Relaxed structures: Pm-3m NbRh3(111) on Pmmn Cu3Ge(100)

2 cells of NbRh3(111) on 2 of Cu3Ge(100), with [10-1] along [010]; the film is strained by −4.4% and −4.4% in the plane and +2.7% along its normal. The learned potential PET-MAD placed the film on the substrate, for up to three pairs of terminations. DFT then relaxed up to 6 Å on each side of the interface, with the rest of the substrate held and the rest of the film rigid, and the same atoms of each slab alone.

The interface (36 Cu, 12 Ge, 12 Nb and 36 Rh atoms), relaxed in r2SCAN+rVV10:
96
Lattice="0 5.2182 0 -9.0388 0 0 0 0 38.4" pbc="T T F"
Ge -5.293 2.613 7.204
Ge -0.773 2.613 7.204
Cu -5.272 0.004 7.337
Cu -0.752 0.004 7.337
Cu -7.527 1.326 7.35
Cu -3.007 1.326 7.35
Cu -7.529 3.897 7.351
Cu -3.01 3.897 7.351
Ge -8.24 0.003 9.371
Ge -3.721 0.003 9.371
Cu -6.022 1.333 9.404
Cu -1.502 1.333 9.404
Cu -8.327 2.611 9.414
Cu -3.807 2.611 9.414
Cu -6.021 3.891 9.402
Cu -1.502 3.891 9.402
Cu -5.252 0 11.454
Cu -0.733 0 11.454
Cu -7.518 1.298 11.458
Cu -2.998 1.298 11.458
Ge -5.298 2.609 11.487
Ge -0.779 2.609 11.487
Cu -7.519 3.921 11.457
Cu -2.999 3.921 11.457
Ge -8.239 0 13.529
Ge -3.725 0 13.524
Cu -6.035 1.308 13.542
Cu -1.509 1.31 13.543
Cu -3.773 2.609 13.542
Cu -6.035 3.91 13.541
Cu -1.51 3.908 13.543
Cu -8.285 2.61 13.562
Cu -5.246 0 15.62
Cu -7.51 1.276 15.625
Cu -2.998 1.289 15.598
Ge -5.31 2.609 15.61
Ge -0.794 2.609 15.622
Cu -7.509 3.942 15.625
Cu -2.999 3.928 15.598
Cu -0.716 5.218 15.619
Cu -8.301 2.609 17.648
Ge -3.736 0 17.711
Cu -6.007 1.321 17.67
Cu -1.529 1.334 17.654
Cu -3.769 2.609 17.688
Cu -6.007 3.896 17.67
Cu -1.529 3.884 17.654
Ge -8.27 0 17.813
Rh -0.815 0 19.81
Rh -7.558 1.327 19.834
Rh -7.558 3.89 19.834
Rh -3.046 1.29 19.855
Rh -5.323 2.609 19.868
Rh -3.046 3.928 19.855
Nb -5.333 0 20.072
Nb -0.798 2.609 20.062
Nb -8.333 0 22.026
Nb -3.813 2.609 22.04
Rh -3.802 0 22.199
Rh -6.078 1.311 22.211
Rh -1.554 1.297 22.193
Rh -8.323 2.609 22.206
Rh -6.078 3.907 22.211
Rh -1.554 3.921 22.193
Rh -0.05 1.301 24.45
Rh -4.568 3.91 24.45
Rh -0.05 3.916 24.45
Rh -6.834 -0.001 24.456
Nb -2.309 -0.001 24.525
Rh -4.568 1.307 24.45
Nb -6.831 2.609 24.529
Rh -2.311 2.608 24.454
Nb -5.324 -0.001 26.735
Rh -0.804 -0.001 26.735
Rh -7.583 1.304 26.735
Rh -3.064 1.304 26.735
Rh -5.324 2.609 26.735
Nb -0.804 2.609 26.735
Rh -7.583 3.913 26.735
Rh -3.064 3.913 26.735
Rh -6.075 1.301 28.992
Rh -1.556 1.306 28.993
Rh -8.339 2.607 28.994
Rh -6.075 3.915 28.993
Rh -1.555 3.91 28.992
Rh -3.819 5.216 28.994
Nb -8.336 0.001 29.105
Nb -3.817 2.61 29.105
Nb -6.832 2.608 31.19
Nb -2.313 5.217 31.19
Rh -4.566 1.311 31.273
Rh -0.047 1.296 31.275
Rh -2.319 2.608 31.274
Rh -4.567 3.905 31.275
Rh -0.047 3.92 31.273
Rh -6.839 5.218 31.274

The strained slab of Pm-3m NbRh3(111) alone (12 Nb and 36 Rh atoms), relaxed in r2SCAN+rVV10:
48
Lattice="0 5.2182 0 -9.0388 0 0 0 0 25.6" pbc="T T F"
Rh -0.79 0.001 7.085
Rh -7.573 1.303 7.086
Rh -3.054 1.307 7.086
Rh -5.31 2.61 7.085
Rh -7.573 3.917 7.086
Rh -3.054 3.912 7.086
Nb -5.313 0.001 7.235
Nb -0.793 2.61 7.235
Nb -8.329 0.001 9.206
Nb -3.809 2.61 9.206
Rh -3.804 0.001 9.419
Rh -6.071 1.308 9.412
Rh -1.551 1.302 9.412
Rh -8.323 2.61 9.419
Rh -6.071 3.911 9.412
Rh -1.551 3.918 9.412
Rh -6.832 0.001 11.649
Rh -2.313 2.61 11.649
Nb -2.306 0.001 11.698
Rh -4.564 1.31 11.651
Rh -0.045 1.3 11.65
Nb -6.825 2.61 11.698
Rh -4.564 3.909 11.65
Rh -0.045 3.919 11.651
Nb -5.321 0.001 13.931
Rh -0.801 0.001 13.931
Rh -7.581 1.305 13.931
Rh -3.061 1.305 13.931
Rh -5.321 2.61 13.931
Nb -0.801 2.61 13.931
Rh -7.581 3.914 13.931
Rh -3.061 3.914 13.931
Rh -3.817 0 16.189
Rh -6.072 1.303 16.188
Rh -1.553 1.307 16.189
Rh -8.336 2.609 16.189
Rh -6.073 3.917 16.189
Rh -1.552 3.912 16.188
Nb -8.333 0.002 16.301
Nb -3.814 2.611 16.301
Nb -2.31 0 18.386
Nb -6.83 2.609 18.386
Rh -6.836 0.001 18.47
Rh -4.563 1.313 18.469
Rh -0.044 1.297 18.471
Rh -2.317 2.61 18.47
Rh -4.564 3.906 18.471
Rh -0.044 3.922 18.469
